Relaxed crystal structures

MoNCl (Pmmn), relaxed in r2SCAN+D4:
{"group": "Pmmn", "origin": 2, "cell": {"a": 3.356, "b": 3.999, "c": 7.4}, "sites": [["Mo", "2a", 0.25, 0.25, 0.082], ["N", "2b", 0.25, 0.75, 0.0939], ["Cl", "2b", 0.25, 0.75, 0.6684]]}
